Relaxed crystal structures

Cu2GaAlTe4 (I-42m), relaxed in r2SCAN+rVV10:
{"group": "I-42m", "cell": {"a": 5.981, "c": 12.057}, "sites": [["Ga", "2a", 0, 0, 0], ["Al", "2b", 0, 0, 0.5], ["Cu", "4d", 0, 0.5, 0.25], ["Te", "8i", 0.2504, 0.2504, 0.1317]]}
